Relaxed structures: Pm-3m ThRh3(111) on Fm-3m Cu(111)

3 cells of ThRh3(111) on 16 of Cu(111), with [11-2] along [10-1]; the film is strained by +0.7% and +0.7% in the plane and −0.5% along its normal. The learned potential PET-MAD placed the film on the substrate, for up to three pairs of terminations. DFT then relaxed up to 6 Å on each side of the interface, with the rest of the substrate held and the rest of the film rigid, and the same atoms of each slab alone.

The interface (96 Cu, 45 Rh and 15 Th atoms), relaxed in r2SCAN+rVV10:
156
Lattice="10.0957 0 0 -5.0479 8.7432 0 0 0 35.84" pbc="T T F"
Cu 1.262 0.724 6.962
Cu 3.787 0.724 6.962
Cu 6.31 0.724 6.962
Cu 8.834 0.724 6.962
Cu 0.001 2.909 6.962
Cu 2.524 2.909 6.962
Cu 5.048 2.909 6.962
Cu 7.572 2.909 6.962
Cu -1.261 5.095 6.962
Cu 1.262 5.095 6.962
Cu 3.786 5.095 6.962
Cu 6.31 5.095 6.962
Cu -2.523 7.281 6.962
Cu 0.001 7.281 6.962
Cu 2.525 7.281 6.962
Cu 5.048 7.281 6.962
Cu 0 1.452 8.989
Cu 2.524 1.452 8.989
Cu 5.048 1.452 8.989
Cu 7.572 1.452 8.989
Cu -1.262 3.638 8.989
Cu 1.262 3.638 8.989
Cu 3.786 3.638 8.989
Cu 6.31 3.638 8.989
Cu -2.524 5.824 8.989
Cu 0 5.824 8.989
Cu 2.524 5.824 8.989
Cu 5.048 5.824 8.989
Cu -3.786 8.009 8.989
Cu -1.262 8.009 8.989
Cu 1.262 8.009 8.989
Cu 3.786 8.009 8.989
Cu 0.005 0.002 11.022
Cu 2.529 0.002 11.022
Cu 5.053 0.002 11.022
Cu 7.577 0.002 11.022
Cu -1.257 2.188 11.022
Cu 1.267 2.188 11.022
Cu 3.791 2.188 11.022
Cu 6.315 2.188 11.022
Cu -2.519 4.374 11.022
Cu 0.005 4.374 11.022
Cu 2.529 4.374 11.022
Cu 5.053 4.374 11.022
Cu -3.781 6.559 11.022
Cu -1.257 6.559 11.022
Cu 1.267 6.559 11.022
Cu 3.791 6.559 11.022
Cu 1.274 0.721 13.07
Cu 3.807 0.737 13.067
Cu 6.334 0.716 13.07
Cu 8.853 0.73 13.064
Cu 0.014 2.911 13.075
Cu 2.534 2.912 13.065
Cu 5.06 2.908 13.077
Cu 7.584 2.919 13.067
Cu -1.242 5.095 13.067
Cu 1.288 5.098 13.069
Cu 3.799 5.099 13.074
Cu 6.326 5.096 13.07
Cu -2.507 7.283 13.075
Cu 0.002 7.283 13.066
Cu 2.538 7.284 13.078
Cu 5.067 7.283 13.068
Cu 0.035 1.445 15.132
Cu 2.536 1.441 15.106
Cu 5.139 1.427 15.135
Cu 7.609 1.479 15.1
Cu -1.247 3.629 15.129
Cu 1.286 3.646 15.124
Cu 3.789 3.629 15.118
Cu 6.319 3.635 15.135
Cu -2.483 5.804 15.118
Cu 0.052 5.804 15.105
Cu 5.076 5.818 15.114
Cu -3.753 7.992 15.143
Cu 1.234 7.96 15.121
Cu 3.831 8.019 15.108
Cu -1.248 8.066 15.123
Cu 2.56 5.841 15.153
Cu -1.164 6.633 17.035
Cu 2.461 8.737 17
Cu 3.863 2.084 17.06
Cu 1.339 2.243 17.146
Cu 4.984 4.355 17.142
Cu 0.067 0.011 17.225
Cu -1.189 2.124 17.177
Cu 7.566 4.332 17.214
Cu -0.061 4.372 17.156
Cu 2.508 4.414 17.208
Cu -3.723 6.484 17.164
Cu 3.871 6.624 17.171
Cu 6.389 2.241 17.299
Cu 1.341 6.499 17.346
Cu -2.577 8.729 17.272
Cu 0.03 8.739 17.361
Rh 0.668 1.511 19.44
Rh 5.882 4.496 19.446
Rh 5.728 7.345 19.436
Rh 3.425 0.063 19.537
Rh 5.751 1.425 19.54
Rh -1.725 3.041 19.452
Rh 0.836 4.382 19.465
Rh 3.303 5.814 19.46
Th 8.313 0.059 19.644
Rh 0.709 7.436 19.555
Th 3.304 2.957 19.663
Th -1.746 5.907 19.655
Th 1.587 0.057 21.788
Th 6.662 2.987 21.801
Th 1.614 5.875 21.811
Rh 6.649 0.063 21.898
Rh 4.13 1.517 21.906
Rh 9.172 1.531 21.87
Rh 1.577 2.959 21.862
Rh -0.897 4.414 21.86
Rh 4.152 4.444 21.872
Rh 6.634 5.901 21.863
Rh -0.922 7.343 21.91
Rh 4.133 7.32 21.857
Th 4.973 0.067 24.204
Rh 10.021 0.065 24.201
Rh 2.449 1.525 24.207
Rh 7.5 1.519 24.2
Th -0.075 2.981 24.204
Rh 4.973 2.979 24.201
Rh 2.452 4.434 24.2
Rh 7.496 4.44 24.207
Rh -0.075 5.894 24.201
Th 4.973 5.896 24.204
Rh -2.596 7.348 24.2
Rh 2.449 7.354 24.207
Rh 3.265 0.067 26.525
Th 8.34 0.066 26.543
Rh 0.78 1.498 26.524
Rh 5.827 1.545 26.532
Th 3.292 2.981 26.543
Rh 8.312 2.981 26.525
Rh 5.828 4.413 26.524
Rh 0.779 4.459 26.532
Th -1.756 5.895 26.543
Rh 3.265 5.895 26.525
Rh 0.78 7.327 26.524
Rh 5.827 7.374 26.532
Rh 6.611 0.064 28.774
Rh 4.159 1.477 28.773
Rh -0.892 1.562 28.776
Rh 1.563 2.978 28.774
Rh -0.889 4.392 28.773
Rh 4.156 4.477 28.776
Rh 6.611 5.892 28.774
Rh 4.159 7.306 28.773
Rh -0.892 7.391 28.776
Th 1.613 0.065 28.931
Th 6.661 2.98 28.931
Th 1.613 5.894 28.931

The strained slab of Pm-3m ThRh3(111) alone (45 Rh and 15 Th atoms), relaxed in r2SCAN+rVV10:
60
Lattice="10.0957 0 0 -5.0479 8.7432 0 0 0 23.04" pbc="T T F"
Th 8.325 0.065 6.803
Th 3.277 2.979 6.804
Th -1.77 5.893 6.803
Rh 3.33 0.07 6.945
Rh 5.795 1.513 6.936
Rh 0.732 1.568 6.945
Rh -1.719 2.983 6.945
Rh 0.748 4.427 6.936
Rh 5.781 4.482 6.945
Rh 3.33 5.899 6.945
Rh 5.796 7.341 6.937
Rh 0.732 7.397 6.945
Th 1.603 0.077 9.175
Rh 6.671 0.078 9.183
Rh 9.15 1.49 9.189
Rh 4.117 1.554 9.184
Rh 1.624 2.992 9.183
Th 6.651 2.991 9.175
Rh 4.103 4.405 9.189
Rh -0.931 4.468 9.184
Th 1.604 5.906 9.175
Rh 6.672 5.907 9.183
Rh -0.945 7.319 9.189
Rh 4.117 7.382 9.184
Th 4.964 0.073 11.522
Rh 10.012 0.071 11.519
Rh 2.44 1.531 11.525
Rh 7.491 1.525 11.518
Th -0.084 2.987 11.522
Rh 4.964 2.985 11.519
Rh 2.443 4.439 11.518
Rh 7.488 4.446 11.525
Rh -0.084 5.9 11.519
Th 4.964 5.901 11.522
Rh -2.605 7.354 11.518
Rh 2.44 7.36 11.525
Rh 3.256 0.072 13.843
Rh 0.772 1.504 13.843
Rh 5.819 1.551 13.85
Rh 8.304 2.987 13.843
Rh 5.82 4.419 13.843
Rh 0.771 4.465 13.85
Rh 3.256 5.901 13.843
Rh 0.772 7.333 13.843
Rh 5.819 7.38 13.85
Th 8.331 0.072 13.862
Th 3.283 2.987 13.862
Th -1.765 5.901 13.862
Rh 6.602 0.07 16.093
Rh 4.15 1.483 16.092
Rh -0.9 1.568 16.094
Rh 1.554 2.984 16.093
Rh -0.898 4.398 16.092
Rh 4.148 4.483 16.094
Rh 6.602 5.899 16.093
Rh 4.15 7.312 16.092
Rh -0.9 7.397 16.094
Th 1.604 0.071 16.25
Th 6.652 2.986 16.25
Th 1.604 5.9 16.25
